Relaxed crystal structures

NpNiGa5 (P4/mmm), relaxed in r2SCAN:
{"group": "P4/mmm", "cell": {"a": 4.224, "c": 6.779}, "sites": [["Np", "1a", 0, 0, 0], ["Ni", "1b", 0, 0, 0.5], ["Ga", "1c", 0.5, 0.5, 0], ["Ga", "4i", 0, 0.5, 0.3088]]}

YCoGa5 (P4/mmm), relaxed in PBE:
{"group": "P4/mmm", "cell": {"a": 4.227, "c": 6.845}, "sites": [["Y", "1a", 0, 0, 0], ["Co", "1b", 0, 0, 0.5], ["Ga", "1c", 0.5, 0.5, 0], ["Ga", "4i", 0, 0.5, 0.3115]]}

Li2NiGa4 (P4/mmm), relaxed in r2SCAN:
{"group": "P4/mmm", "cell": {"a": 4.074, "c": 6.425}, "sites": [["Li", "1a", 0, 0, 0], ["Ni", "1b", 0, 0, 0.5], ["Li", "1c", 0.5, 0.5, 0], ["Ga", "4i", 0, 0.5, 0.2936]]}

Li2Ga5 (P4/mmm), relaxed in r2SCAN:
{"group": "P4/mmm", "cell": {"a": 4.249, "c": 6.39}, "sites": [["Li", "1a", 0, 0, 0], ["Li", "1b", 0, 0, 0.5], ["Ga", "1c", 0.5, 0.5, 0], ["Ga", "4i", 0, 0.5, 0.2797]]}

Ca4Ga3 (P4/mmm), relaxed in r2SCAN:
{"group": "P4/mmm", "cell": {"a": 5.15, "c": 7.374}, "sites": [["Ga", "1a", 0, 0, 0], ["Ga", "1b", 0, 0, 0.5], ["Ga", "1c", 0.5, 0.5, 0], ["Ca", "4i", 0, 0.5, 0.2524]]}

Li2CoGa4 (P4/mmm), relaxed in r2SCAN:
{"group": "P4/mmm", "cell": {"a": 4.093, "c": 6.209}, "sites": [["Li", "1a", 0, 0, 0], ["Co", "1b", 0, 0, 0.5], ["Li", "1c", 0.5, 0.5, 0], ["Ga", "4i", 0, 0.5, 0.29]]}

BaCo2Ga4 (Cmmm), relaxed in r2SCAN:
{"group": "Cmmm", "cell": {"a": 5.321, "b": 6.45, "c": 8.243}, "sites": [["Ba", "2a", 0, 0, 0], ["Co", "2c", 0.5, 0, 0.5], ["Co", "2d", 0, 0, 0.5], ["Ga", "8m", 0.25, 0.25, 0.3285]]}

BaCo2Ga4 (P4/mmm), no spin, relaxed in r2SCAN:
{"group": "P4/mmm", "cell": {"a": 3.901, "c": 8.805}, "sites": [["Ba", "1a", 0, 0, 0], ["Co", "1b", 0, 0, 0.5], ["Co", "1d", 0.5, 0.5, 0.5], ["Ga", "4i", 0, 0.5, 0.3237]]}

LiYCoGa5 (P4/nmm), relaxed in r2SCAN:
{"group": "P4/nmm", "origin": 2, "cell": {"a": 6.132, "c": 6.809}, "sites": [["Li", "2c", 0.25, 0.25, 0.3745], ["Y", "2a", 0.75, 0.25, 0], ["Co", "2b", 0.75, 0.25, 0.5], ["Ga", "2c", 0.25, 0.25, 0.9815], ["Ga", "8j", 0.0383, 0.0383, 0.6829]]}

Y4Ga3 (P4/mmm), relaxed in r2SCAN:
{"group": "P4/mmm", "cell": {"a": 5, "c": 7.092}, "sites": [["Ga", "1a", 0, 0, 0], ["Ga", "1b", 0, 0, 0.5], ["Ga", "1c", 0.5, 0.5, 0], ["Y", "4i", 0, 0.5, 0.2529]]}

Ca4Ga3 (P4/nmm), relaxed in r2SCAN:
{"group": "P4/nmm", "origin": 2, "cell": {"a": 7.333, "c": 7.234}, "sites": [["Ga", "2c", 0.25, 0.25, 0.0389], ["Ga", "2c", 0.25, 0.25, 0.464], ["Ga", "2a", 0.75, 0.25, 0], ["Ca", "8j", 0.5084, 0.5084, 0.2533]]}
